Relaxed structures from a DFT study of F at the Σ5 (310)[001] symmetric tilt grain boundary in fcc Ir

They can include metastable forms and reference structures, such as a clean host or a free molecule. Learned potentials proposed many of the starting structures, and made any amorphous part.

A bicrystal and its third vector (FIr175), relaxed in r2SCAN:
176
Lattice="7.69 6.0794 0.0068 -7.69 6.0794 0.0068 0.0001 0.0308 27.5498" pbc="T T T"
Ir -0.963 2.522 0.585
Ir 2.881 2.523 0.591
Ir -0.963 8.601 0.589
Ir 2.883 8.603 0.591
Ir -6.731 6.667 1.099
Ir -2.886 6.668 1.086
Ir 0.96 6.668 1.086
Ir 4.805 6.667 1.092
Ir -4.81 4.862 1.803
Ir -0.963 4.861 1.802
Ir 2.884 4.862 1.81
Ir -0.963 10.939 1.811
Ir -2.885 3.013 2.309
Ir 0.959 3.013 2.316
Ir -2.885 9.092 2.312
Ir 0.959 9.092 2.312
Ir -0.963 1.213 2.913
Ir -4.808 7.299 2.92
Ir -0.963 7.297 2.912
Ir 2.882 7.299 2.914
Ir -6.729 5.443 3.532
Ir -2.885 5.446 3.531
Ir 0.959 5.446 3.537
Ir 4.803 5.443 3.532
Ir -0.963 3.633 4.178
Ir 2.882 3.632 4.185
Ir -0.963 9.714 4.186
Ir 2.882 9.712 4.185
Ir 0.96 1.821 4.753
Ir -2.883 7.901 4.753
Ir 0.957 7.9 4.753
Ir 4.804 7.9 4.753
Ir -4.805 6.069 5.348
Ir -0.963 6.07 5.351
Ir 2.879 6.069 5.355
Ir 6.727 6.067 5.365
Ir -2.885 4.256 5.967
Ir 0.959 4.256 5.974
Ir 4.803 4.257 5.967
Ir 0.96 10.336 5.974
Ir -0.963 2.409 6.594
Ir 2.888 2.414 6.601
Ir -0.963 8.49 6.607
Ir 2.876 8.494 6.601
Ir -6.716 6.705 7.186
Ir -2.883 6.696 7.172
Ir 0.957 6.696 7.172
Ir 4.79 6.705 7.179
Ir -4.81 4.852 7.793
Ir -0.963 4.853 7.793
Ir 2.884 4.852 7.8
Ir -0.963 10.94 7.788
Ir -2.887 3.04 8.403
Ir 0.961 3.04 8.41
Ir -2.878 9.121 8.424
Ir 0.952 9.121 8.424
Ir -0.963 1.215 9.023
Ir -4.802 7.29 9.025
Ir 2.876 7.29 9.018
Ir -0.963 7.297 9.051
Ir -6.733 5.472 9.577
Ir -2.882 5.478 9.581
Ir 0.956 5.478 9.588
Ir 4.807 5.472 9.578
Ir -0.963 3.649 10.224
Ir 2.88 3.661 10.226
Ir 2.884 9.741 10.226
Ir -0.963 9.742 10.252
Ir 0.962 1.807 10.859
Ir -2.859 7.889 10.888
Ir 0.933 7.889 10.888
Ir 4.802 7.886 10.859
Ir -0.963 6.078 11.443
Ir -4.799 6.095 11.467
Ir 2.873 6.095 11.46
Ir 6.727 6.068 11.461
Ir -2.885 4.24 11.948
Ir 4.758 4.263 11.942
Ir 1.006 10.342 11.949
Ir 0.959 4.24 11.955
Ir -0.963 2.446 12.681
Ir 2.913 2.427 12.68
Ir 2.851 8.506 12.68
Ir -6.726 6.593 13.191
Ir -2.884 6.576 13.17
Ir 0.958 6.576 13.17
Ir 4.8 6.593 13.185
F -0.962 8.979 13.373
Ir -2.889 3.598 14.352
Ir 0.963 3.598 14.359
Ir -2.86 9.712 14.362
Ir 0.934 9.712 14.363
Ir -0.963 5.548 14.834
Ir -4.832 5.514 14.864
Ir 2.906 5.514 14.871
Ir 6.727 5.587 14.88
Ir 0.955 7.35 15.546
Ir -2.881 7.35 15.546
Ir 0.961 1.271 15.582
Ir 4.803 7.351 15.582
Ir -0.963 3.126 16.078
Ir 2.895 3.113 16.071
Ir 2.869 9.193 16.071
Ir -0.963 9.214 16.153
Ir -2.888 4.92 16.67
Ir 0.962 4.92 16.677
Ir 4.802 4.927 16.701
Ir 0.962 11.007 16.707
Ir -4.809 6.772 17.32
Ir -0.963 6.766 17.295
Ir 2.884 6.772 17.313
Ir 6.727 6.779 17.322
Ir -2.891 2.509 17.945
Ir 0.966 2.509 17.952
Ir -2.885 8.577 17.952
Ir 0.959 8.577 17.952
Ir -4.807 4.314 18.518
Ir -0.963 4.316 18.514
Ir 2.882 4.314 18.525
Ir -0.963 10.401 18.545
Ir -6.729 6.15 19.142
Ir -2.884 6.146 19.125
Ir 0.959 6.146 19.125
Ir 4.804 6.15 19.135
Ir -0.963 1.884 19.744
Ir -0.963 7.958 19.744
Ir 2.882 7.96 19.746
Ir -4.808 7.96 19.753
Ir -2.884 3.724 20.367
Ir 0.958 3.724 20.374
Ir -2.888 9.803 20.378
Ir 0.963 9.803 20.378
Ir -4.805 5.518 20.936
Ir -0.963 5.518 20.936
Ir 2.879 5.518 20.943
Ir 6.727 5.52 20.939
Ir 0.957 1.283 21.576
Ir -2.885 7.36 21.572
Ir 0.96 7.36 21.572
Ir 4.807 7.362 21.576
Ir -0.963 3.097 22.186
Ir 2.879 3.094 22.189
Ir -0.963 9.173 22.188
Ir 2.885 9.174 22.189
Ir -2.885 4.926 22.786
Ir 0.96 4.926 22.793
Ir 4.804 4.926 22.788
Ir 0.96 11.005 22.795
Ir -4.809 6.74 23.367
Ir -0.963 6.739 23.361
Ir 2.883 6.74 23.36
Ir 6.727 6.741 23.366
Ir -2.885 2.471 24.006
Ir 0.96 2.471 24.012
Ir -2.886 8.549 24.009
Ir 0.961 8.549 24.009
Ir -4.806 4.323 24.627
Ir -0.963 4.325 24.628
Ir 2.881 4.323 24.634
Ir -0.963 10.403 24.633
Ir -6.73 6.119 25.226
Ir -2.886 6.119 25.228
Ir 0.96 6.119 25.234
Ir 4.805 6.119 25.226
Ir -0.963 1.889 25.734
Ir -4.809 7.967 25.745
Ir -0.963 7.969 25.736
Ir 2.883 7.967 25.738
Ir -2.885 3.695 26.456
Ir 0.96 3.695 26.463
Ir -2.885 9.773 26.46
Ir 0.96 9.773 26.46
Ir -0.963 5.631 26.95
Ir -4.809 5.628 26.951
Ir 2.883 5.628 26.958
Ir 6.727 5.628 26.951
